Relaxed structures: InAs/In0.5625Al0.4375As on In0.81Al0.19As(001)

Each layer is strained to the substrate's lattice, and an alloy is one quasirandom cell.

Bulk In0.5625Al0.4375As, strained in its (001) plane (7 Al, 16 As and 9 In atoms), relaxed in r2SCAN+rVV10:
32
Lattice="8.4938 0 0 0 8.4938 0 0 0 11.5491" pbc="T T T"
Al 4.282 4.279 0.769
In 8.458 4.28 0.776
In 4.283 8.456 0.778
In 8.455 8.452 0.783
As 2.223 4.361 2.141
As 6.27 4.248 2.257
As 2.124 8.387 2.284
As 6.367 0 2.398
In 2.139 2.175 3.636
Al 6.353 2.173 3.645
Al 2.14 6.322 3.626
Al 6.353 6.323 3.636
As -0.001 6.256 4.937
As 4.246 6.269 4.965
As 4.357 2.221 5.079
As 8.384 2.23 5.05
Al 4.278 4.281 6.44
Al 8.462 4.279 6.434
In 4.282 8.457 6.444
In 8.454 8.456 6.44
As 2.124 4.25 7.71
As 6.37 4.363 7.825
As 2.13 0.004 7.913
As 6.358 8.391 8.029
In 2.146 2.185 9.357
In 6.351 2.183 9.359
In 2.146 6.314 9.354
Al 6.355 6.321 9.356
As 8.387 6.357 10.739
As 4.36 6.257 10.828
As 0.003 2.128 10.856
As 4.249 2.23 10.944

A superlattice of the two layers (11 Al, 48 As and 37 In atoms), relaxed in r2SCAN:
96
Lattice="8.4938 0 0 0 8.4938 0 0 0 35.8593" pbc="T T T"
In 8.479 8.473 0.741
In 4.26 4.27 0.795
In 8.479 4.27 0.778
In 4.261 8.473 0.788
As 2.118 4.249 2.313
As 6.375 4.265 2.346
As 2.111 8.492 2.296
As 6.383 8.476 2.33
In 2.119 2.12 3.854
In 6.375 2.12 3.86
In 2.119 6.375 3.861
In 6.375 6.375 3.895
As 0.002 2.122 5.41
As 4.245 2.12 5.403
As 0.01 6.373 5.425
As 4.238 6.374 5.418
In 0.003 0.004 6.965
In 4.244 0.003 6.962
In 0.003 4.244 6.961
In 4.245 4.244 6.958
As 2.124 0.001 8.511
As 6.371 0 8.507
As 2.123 4.245 8.511
As 6.372 4.246 8.507
In 2.121 2.122 10.056
In 6.374 2.122 10.056
In 2.121 6.371 10.057
In 6.374 6.371 10.057
As 0.002 2.116 11.609
As 4.246 2.122 11.594
As 0.001 6.377 11.614
As 4.247 6.371 11.6
In 4.245 0.003 13.143
In 0.003 4.243 13.15
In 4.245 4.243 13.14
In 0.003 0.002 13.177
As 2.144 0.004 14.719
As 6.351 0.012 14.705
As 2.129 4.241 14.695
As 6.367 4.234 14.682
In 2.151 6.359 16.249
In 6.345 6.359 16.216
In 2.151 2.133 16.266
In 6.344 2.134 16.262
As 8.478 6.385 17.728
As 8.493 2.104 17.769
As 4.267 6.276 17.828
As 4.249 2.216 17.868
Al 4.265 4.263 19.262
In 8.47 4.261 19.252
In 4.268 8.476 19.305
In 8.47 8.474 19.311
As 6.272 4.245 20.735
As 2.218 4.341 20.653
As 2.124 8.402 20.828
As 6.366 0.005 20.908
Al 2.139 6.315 22.134
Al 6.353 6.32 22.134
In 2.138 2.179 22.177
Al 6.353 2.177 22.153
As 8.49 6.252 23.447
As 4.249 6.265 23.472
As 4.366 2.223 23.602
As 8.374 2.231 23.573
Al 4.28 4.283 24.957
Al 8.458 4.281 24.95
In 4.284 8.453 24.962
In 8.451 8.453 24.959
As 2.123 4.251 26.224
As 6.369 4.365 26.342
As 2.13 0.005 26.435
As 6.357 8.39 26.556
In 2.146 2.193 27.88
In 6.352 2.19 27.882
In 2.145 6.31 27.876
Al 6.355 6.315 27.877
As 4.363 6.243 29.348
As 8.385 6.34 29.261
As 0.002 2.141 29.385
As 4.25 2.242 29.47
In 8.451 8.447 30.834
In 4.286 8.452 30.825
Al 4.284 4.282 30.866
In 8.454 4.283 30.88
As 2.226 4.371 32.248
As 2.125 8.376 32.313
As 6.264 4.252 32.379
As 6.365 8.491 32.443
In 2.142 2.143 33.682
Al 6.349 2.139 33.726
Al 2.143 6.356 33.713
Al 6.351 6.357 33.733
As 0.004 6.353 35.015
As 4.339 2.122 35.14
As 8.401 2.139 35.093
As 4.243 6.374 35.061
